Relaxed structures: R-3m CdCl2(0001) on C2/c BiO2(111)

4 cells of CdCl2(0001) on 1 of BiO2(111), with [10-10] along [1-10]; the film is strained by +2.3% and −2.8% in the plane and +0.6% along its normal. The learned potential PET-MAD placed the film on the substrate, for up to three pairs of terminations. DFT then relaxed up to 6 Å on each side of the interface, with the rest of the substrate held and the rest of the film rigid, and the same atoms of each slab alone.

The interface (24 Bi, 16 Cd, 32 Cl and 48 O atoms), relaxed in r2SCAN+rVV10:
120
Lattice="6.6965 0 0 -0.3622 7.5821 0 0 0 56" pbc="T T F"
O 0.992 4.728 7.19
O 4.366 3.745 7.383
O 0.344 1.889 7.632
O 4.569 0.092 7.975
O 1.498 7.317 8.214
Bi 6.229 3.757 8.262
Bi 3.258 1.812 8.382
Bi 6.547 0.064 8.531
Bi 2.557 5.417 8.473
O 5.787 5.639 9.245
O 5.105 2.527 9.567
O 1.482 3.647 9.615
O 0.042 0.521 10.526
O 3.192 1.213 10.529
O 1.999 5.986 10.854
O 3.674 3.929 11.631
Bi 1.809 0.25 11.736
Bi 5 2.181 11.683
Bi 1.601 4.028 11.71
O 6.225 4.139 11.746
Bi 4.911 5.876 11.754
O 1.175 2.095 12.512
O 0.023 6.814 12.85
O 3.507 0.025 12.998
O 1.732 4.617 13.741
O 4.854 5.412 13.889
O 4.064 2.547 14.226
O 5.693 0.49 14.984
Bi 3.616 0.61 15.027
Bi 3.435 4.401 15.027
Bi -0.032 6.344 14.981
O 1.538 0.73 15.07
Bi 0.204 2.458 15.073
O 2.805 6.254 15.827
O 2.015 3.39 16.165
O 5.137 4.184 16.313
O 3.725 1.194 17.056
O 0.15 1.988 17.204
O 5.694 6.706 17.542
Bi 5.427 0.977 18.342
Bi 1.96 2.92 18.296
O 0.627 4.648 18.299
Bi 5.246 4.768 18.342
O 3.168 4.888 18.385
Bi 1.834 6.616 18.388
O 4.797 2.83 19.143
O 3.645 7.548 19.48
O 0.432 0.76 19.628
O 5.354 5.352 20.371
O 1.78 6.146 20.519
O 0.99 3.282 20.857
O 2.635 1.235 21.602
Bi 0.357 5.126 21.642
Bi 3.579 7.09 21.62
Bi 0.566 1.349 21.654
O 5.188 1.46 21.734
Bi 3.873 3.208 21.686
O -0.218 6.979 22.489
O 5.666 4.162 22.831
O 2.116 4.908 22.855
O 0.693 1.707 23.742
O 3.743 2.839 23.784
O 2.713 7.348 24.179
Bi 2.281 5.36 24.86
Bi 5.917 7.553 24.878
Bi 5.543 3.573 25.015
Bi 2.59 1.657 25.113
O 0.27 5.681 25.14
O 4.258 5.284 25.4
O 1.771 3.524 25.708
O 4.426 1.736 26.035
O 1.119 0.684 26.171
Cl 5.75 3.852 28.404
Cl 2.285 5.74 28.358
Cl 5.512 7.576 28.408
Cl 2.481 2.006 28.513
Cd 1.427 0.035 29.782
Cd 4.708 1.919 29.834
Cd 1.261 3.85 29.893
Cd 4.501 5.713 29.868
Cl 3.642 0.009 31.275
Cl 0.201 1.9 31.278
Cl 3.505 3.829 31.31
Cl 0.065 5.721 31.283
Cl 1.472 0.117 34.228
Cl 4.73 2.013 34.228
Cl 1.291 3.908 34.228
Cl 4.549 5.804 34.228
Cd 3.699 0.102 35.673
Cd 0.26 1.998 35.673
Cd 3.518 3.893 35.673
Cd 0.079 5.789 35.673
Cl 5.925 0.087 37.119
Cl 2.486 1.983 37.119
Cl 5.743 3.878 37.119
Cl 2.305 5.774 37.119
Cl 3.704 0.117 40.053
Cl 0.266 2.013 40.053
Cl 3.523 3.908 40.053
Cl 0.085 5.804 40.053
Cd 5.931 0.102 41.498
Cd 2.492 1.998 41.498
Cd 5.75 3.893 41.498
Cd 2.311 5.789 41.498
Cl 1.46 0.087 42.944
Cl 4.718 1.983 42.944
Cl 1.279 3.878 42.944
Cl 4.537 5.774 42.944
Cl 5.959 0.174 45.875
Cl 2.52 2.07 45.875
Cl 5.778 3.965 45.875
Cl 2.339 5.861 45.875
Cd 1.489 0.161 47.316
Cd 4.747 2.057 47.316
Cd 1.308 3.952 47.316
Cd 4.566 5.848 47.316
Cl 3.717 0.151 48.766
Cl 0.279 2.046 48.766
Cl 3.536 3.942 48.766
Cl 0.098 5.838 48.766

The strained slab of R-3m CdCl2(0001) alone (16 Cd and 32 Cl atoms), relaxed in r2SCAN+rVV10:
48
Lattice="6.6965 0 0 -0.3622 7.5821 0 0 0 33.6" pbc="T T F"
Cl 5.909 0.027 6.605
Cl 2.471 1.923 6.605
Cl 5.728 3.818 6.605
Cl 2.29 5.714 6.605
Cd 1.441 0.017 8.055
Cd 4.699 1.913 8.055
Cd 1.26 3.808 8.055
Cd 4.518 5.704 8.055
Cl 3.668 0.004 9.497
Cl 0.229 1.9 9.497
Cl 3.487 3.795 9.497
Cl 0.048 5.691 9.497
Cl 1.471 0.094 12.457
Cl 4.729 1.989 12.457
Cl 1.29 3.885 12.457
Cl 4.548 5.78 12.457
Cd 3.697 0.079 13.902
Cd 0.258 1.974 13.902
Cd 3.516 3.869 13.902
Cd 0.077 5.765 13.902
Cl 5.923 0.063 15.348
Cl 2.484 1.959 15.348
Cl 5.742 3.854 15.348
Cl 2.303 5.75 15.348
Cl 3.703 0.094 18.282
Cl 0.264 1.989 18.282
Cl 3.522 3.885 18.282
Cl 0.083 5.78 18.282
Cd 5.929 0.079 19.727
Cd 2.491 1.974 19.727
Cd 5.748 3.869 19.727
Cd 2.31 5.765 19.727
Cl 1.459 0.063 21.173
Cl 4.716 1.959 21.173
Cl 1.278 3.854 21.173
Cl 4.535 5.75 21.173
Cl 5.957 0.15 24.104
Cl 2.519 2.046 24.104
Cl 5.776 3.941 24.104
Cl 2.337 5.837 24.104
Cd 1.488 0.138 25.545
Cd 4.745 2.033 25.545
Cd 1.307 3.929 25.545
Cd 4.564 5.824 25.545
Cl 3.716 0.127 26.995
Cl 0.277 2.023 26.995
Cl 3.535 3.918 26.995
Cl 0.096 5.814 26.995
